Relaxed structures from a DFT study of HfBr4 adsorbed on Si(100)-(2×1), with one OH and one H on each dimer, and every OH on the same side of the row

They can include metastable forms and reference structures, such as a clean host or a free molecule. Learned potentials proposed many of the starting structures, and made any amorphous part.

A slab (Br4H24HfO4Si56), relaxed in r2SCAN+rVV10 with the first 32 atoms held:
89
Lattice="10.8715 0 0 0 10.8715 0 0 0 32" pbc="T T F"
H 0.806 0.806 5.006
H 6.239 0.804 5
H 1.912 1.912 5.006
H 7.35 1.914 5
H 3.524 3.524 5.006
H 8.957 3.522 5
H 4.63 4.63 5.006
H 10.068 4.632 5
H 0.804 6.239 5
H 6.242 6.242 5.006
H 7.348 7.348 5.006
H 1.914 7.35 5
H 3.522 8.957 5
H 8.959 8.959 5.006
H 4.632 10.068 5
H 10.066 10.066 5.006
Si 0 0 5.928
Si 5.436 0 5.928
Si 2.718 2.718 5.928
Si 8.154 2.718 5.928
Si 0 5.436 5.928
Si 5.436 5.436 5.928
Si 2.718 8.154 5.928
Si 8.154 8.154 5.928
Si 4.077 1.359 7.287
Si 9.513 1.359 7.287
Si 1.359 4.077 7.287
Si 6.795 4.077 7.287
Si 4.077 6.795 7.287
Si 9.513 6.795 7.287
Si 1.359 9.513 7.287
Si 6.795 9.513 7.287
Si 8.133 0.027 8.642
Si 5.459 2.71 8.646
Si 10.847 2.737 8.643
Si 8.167 5.405 8.642
Si 2.7 5.464 8.646
Si 0.035 8.137 8.643
Si 5.408 8.173 8.643
Si 2.731 10.841 8.645
Si 1.343 1.344 9.923
Si 4.088 4.1 9.935
Si 6.77 6.771 9.919
Si 9.53 9.529 9.912
Si 6.798 1.369 10.074
Si 9.509 4.072 10.075
Si 1.382 6.812 10.087
Si 4.061 9.495 10.082
Si 2.741 2.691 11.197
Si 8.188 8.113 11.168
Si 10.862 0.003 11.286
Si 5.416 5.46 11.314
Si 0.016 5.438 11.439
Si 5.424 10.869 11.437
Si 8.154 2.718 11.491
Si 2.732 8.15 11.541
Si 1.441 3.988 12.636
Si 6.88 9.411 12.589
Si 4.013 1.418 12.704
Si 9.466 6.861 12.684
Si 9.561 1.302 12.789
Si 6.732 4.144 12.75
Si 1.295 9.597 12.773
Si 4.128 6.726 12.882
Si 2.21 0.554 13.944
Si 0.509 2.269 13.942
Si 4.947 3.182 13.941
Si 7.716 5.925 13.937
Si 6.045 7.667 13.929
Si 10.352 8.649 13.932
Si 8.603 10.308 13.893
Si 3.177 4.827 13.978
H 5.294 2.76 15.33
H 8.159 5.597 15.319
H 10.626 8.265 15.347
H 2.594 0.277 15.356
O 7.826 10.457 15.378
O 0.105 2.785 15.462
O 2.474 4.925 15.483
O 5.906 8.359 15.517
H 6.513 9.134 15.615
H 0.699 3.458 15.82
Br 2.727 8.296 16.098
H 8.298 10.788 16.148
H 3.056 5.176 16.213
Br 5.545 5.537 16.981
Hf 4.793 7.895 17.407
Br 6.19 9.78 18.275
Br 3.69 7.4 19.573

A slab (Br4H24HfO4Si56), relaxed in r2SCAN+rVV10 with the first 32 atoms held:
89
Lattice="10.8715 0 0 0 10.8715 0 0 0 32" pbc="T T F"
H 0.806 0.806 5.006
H 6.239 0.804 5
H 1.912 1.912 5.006
H 7.35 1.914 5
H 3.524 3.524 5.006
H 8.957 3.522 5
H 4.63 4.63 5.006
H 10.068 4.632 5
H 0.804 6.239 5
H 6.242 6.242 5.006
H 7.348 7.348 5.006
H 1.914 7.35 5
H 3.522 8.957 5
H 8.959 8.959 5.006
H 4.632 10.068 5
H 10.066 10.066 5.006
Si 0 0 5.928
Si 5.436 0 5.928
Si 2.718 2.718 5.928
Si 8.154 2.718 5.928
Si 0 5.436 5.928
Si 5.436 5.436 5.928
Si 2.718 8.154 5.928
Si 8.154 8.154 5.928
Si 4.077 1.359 7.287
Si 9.513 1.359 7.287
Si 1.359 4.077 7.287
Si 6.795 4.077 7.287
Si 4.077 6.795 7.287
Si 9.513 6.795 7.287
Si 1.359 9.513 7.287
Si 6.795 9.513 7.287
Si 8.132 0.028 8.64
Si 5.457 2.703 8.645
Si 10.849 2.738 8.648
Si 8.181 5.406 8.643
Si 2.696 5.456 8.643
Si 0.026 8.13 8.642
Si 5.413 8.174 8.641
Si 2.732 10.854 8.649
Si 1.353 1.364 9.94
Si 4.078 4.085 9.929
Si 6.795 6.787 9.91
Si 9.519 9.521 9.91
Si 6.804 1.374 10.075
Si 9.516 4.071 10.089
Si 1.351 6.78 10.079
Si 4.072 9.511 10.073
Si 8.168 8.143 11.204
Si 2.718 2.73 11.254
Si 5.45 5.434 11.25
Si 10.864 10.866 11.261
Si 5.445 0.005 11.446
Si 8.159 2.721 11.501
Si 10.87 5.425 11.496
Si 2.715 8.135 11.464
Si 4.03 1.427 12.705
Si 4.155 6.736 12.725
Si 9.421 6.86 12.713
Si 6.874 9.437 12.656
Si 1.283 9.544 12.718
Si 9.563 1.273 12.773
Si 1.427 4.01 12.772
Si 6.734 4.156 12.754
Si 2.265 0.444 13.9
Si 0.569 2.138 13.905
Si 4.946 3.202 13.95
Si 3.265 4.923 13.936
Si 7.613 5.987 13.945
Si 5.924 7.708 13.936
Si 10.357 8.64 13.938
Si 8.617 10.327 13.964
H 10.642 5.903 15.091
O 10.628 4.941 15.16
H 2.585 0.134 15.329
H 10.729 8.237 15.332
H 5.261 2.834 15.358
H 7.945 5.689 15.365
O 5.468 8.212 15.441
O 8.043 10.582 15.494
O 0.274 2.402 15.586
H 8.215 0.556 15.932
H 6.069 8.822 15.884
Br 2.879 5.54 16.069
H 0.819 1.859 16.176
Br 8.062 2.847 16.754
Hf 10.27 4.05 16.843
Br 9.702 6.114 18.11
Br 1.012 3.018 18.495
